Relaxed point defects in Sr2SmNbO6 (P21/c)

Each is one defect in a periodic cell, named by the atoms that it adds and removes. Nearby atoms may have rearranged, and its site needn't be the most stable one. Unless it was free, the lattice is the bulk crystal's, which may come from another functional.

Nb in place of one Sr atom (Nb9O48Sm8Sr15, charge +2, atomic moments summing to 0.9 μB), loosely relaxed in r2SCAN:
80
Lattice="-11.6908 0 -0.0017 -5.8056 5.9697 8.3245 5.8056 5.9697 -8.3245" pbc="T T T"
Sr -3.175 5.656 -6.261
Sr 2.827 5.756 -6.328
O -0.77 6.162 -6.083
O -6.434 6.171 -6.025
O 1.442 7.192 -4.815
O -4.863 4.295 -4.568
O 1.055 4.374 -4.634
O -4.366 7.173 -4.501
Nb -0.04 6 -4.326
Sm -2.879 8.936 -4.184
Sm 2.824 8.91 -4.158
Sm -8.803 3.056 -4.109
Nb -5.866 5.964 -4.113
O -1.486 4.798 -3.586
O -7.629 4.953 -3.482
O -7.204 7.435 -3.452
O -1.094 7.518 -3.54
O -5.273 5.75 -2.221
O 1.337 5.86 -2.181
Sr -5.846 3.177 -2.108
Sr -0.071 3.204 -2.088
Nb -8.471 6.271 -2.064
Sr -5.904 9.189 -2.105
O -3.396 2.831 -1.963
Sr -2.859 6.216 -2.001
Sr -0.13 9.258 -2.032
O -9.336 2.658 -1.902
O -9.425 8.447 -1.932
O -3.421 8.801 -1.931
O -7.829 4.829 -0.713
O -7.36 7.562 -0.658
O -7.681 10.487 -0.567
O -1.282 1.854 -0.372
O -1.733 4.624 -0.412
O -1.842 10.632 -0.386
O -7.094 1.958 -0.335
O -1.314 7.807 -0.313
Sm -11.558 5.999 -0.101
Sm -0.025 0.022 -0.002
Nb -8.807 2.965 -0.014
Nb -2.891 2.992 -0.025
Sm -5.849 5.938 0.021
Nb -8.821 8.905 -0.023
Nb -2.938 8.972 0.007
O -4.045 1.338 0.327
O -4.505 4.15 0.322
O -10.376 10.1 0.334
O -10.364 4.122 0.4
O -4.076 7.336 0.416
O -4.56 10.12 0.384
O -9.85 1.371 0.509
O -9.914 7.383 0.648
O -2.423 3.125 1.931
O -8.151 3.288 1.883
O -8.132 9.166 1.87
Sr -11.651 2.832 2.05
Sr -5.726 2.781 1.961
O -2.424 9.173 1.963
Sr -8.83 5.729 2.144
Sr -2.909 5.738 2.082
Sr -11.676 8.645 2.054
Sr -5.69 8.667 2.115
O -12.106 6.067 2.173
O -6.372 6.158 2.232
O -4.726 4.337 3.74
O -10.525 4.304 3.787
O -4.207 7.139 3.8
O -10.043 7.119 3.86
Nb -11.661 5.952 4.129
Sm -8.698 8.969 4.134
Nb -5.822 5.972 4.167
O -13.27 4.759 4.464
O -12.786 7.608 4.494
O -7.42 4.818 4.573
O -6.92 7.622 4.578
O -11.212 5.793 6.095
O -5.271 5.793 6.108
Sr -14.515 6.197 6.118
Sr -8.736 6.216 6.22
Sm -11.712 5.956 8.29

Nb in place of one Sm atom (Nb9O48Sm7Sr16, charge +1, atomic moments summing to 0.9 μB), loosely relaxed in r2SCAN:
80
Lattice="-11.6908 0 -0.0017 -5.8056 5.9697 8.3245 5.8056 5.9697 -8.3245" pbc="T T T"
Nb -5.882 5.968 -8.323
Sr 2.922 5.721 -6.262
Sr -3.071 5.753 -6.311
O -6.229 6.032 -6.25
O -0.599 6.145 -6.096
O 1.072 4.305 -4.626
O -4.243 7.099 -4.553
O 1.603 7.094 -4.561
O -4.789 4.276 -4.534
Sm -8.786 2.985 -4.16
Sm -2.939 2.986 -4.162
Nb -5.839 5.947 -4.173
Nb -0.012 5.944 -4.168
Sm -2.943 8.953 -4.163
O -7.507 4.881 -3.87
O -1.623 4.82 -3.761
O -6.933 7.623 -3.833
O -1.097 7.62 -3.73
O 0.54 5.746 -2.233
O -5.323 5.778 -2.242
Sr -8.73 6.244 -2.159
Sr -5.844 3.183 -2.083
Sr -2.823 6.221 -2.121
Sr -5.914 9.242 -2.131
Sr -0.067 9.265 -2.055
Sr -0.1 3.166 -2.014
O -3.395 2.73 -1.912
O -9.341 2.804 -1.934
O -9.317 8.736 -1.949
O -3.414 8.856 -1.9
O -7.686 4.627 -0.456
O -1.793 4.572 -0.452
O -7.66 10.596 -0.458
O -7.239 1.798 -0.402
O -7.156 7.83 -0.379
O -1.302 7.828 -0.394
O -1.599 10.711 -0.271
O -1.274 1.673 -0.23
Nb -8.753 3.047 -0.054
Sm -5.844 0.001 0
Nb -2.919 2.964 0.034
Sm -11.686 5.967 0.001
Sm -5.841 5.972 -0.002
Nb -2.928 8.9 0.049
Nb -8.769 8.974 -0.032
O -10.417 10.258 0.232
O -10.096 1.212 0.27
O -10.388 4.101 0.391
O -4.533 4.108 0.375
O -4 7.313 0.449
O -4.451 10.141 0.398
O -4.029 1.344 0.461
O -9.891 7.364 0.452
O -8.274 3.08 1.895
O -2.369 3.207 1.948
O -2.352 9.126 1.936
O -8.288 9.207 1.912
Sr -11.589 8.773 2.02
Sr -11.62 2.67 2.055
Sr -5.771 2.696 2.133
Sr -8.862 5.721 2.126
Sr -5.837 8.754 2.078
Sr -2.956 5.701 2.157
O -12.226 6.195 2.233
O -6.361 6.16 2.24
O -10.59 4.321 3.728
O -4.755 4.314 3.835
O -10.063 7.122 3.762
O -4.181 7.057 3.872
Sm -14.59 2.987 4.16
Nb -11.674 5.995 4.168
Nb -5.848 5.991 4.173
O -7.451 4.841 4.54
O -6.897 7.663 4.534
O -13.289 4.848 4.565
O -12.759 7.635 4.623
O -11.087 5.795 6.095
O -5.468 5.899 6.249
Sr -14.613 6.217 6.265
Sr -8.613 6.183 6.311
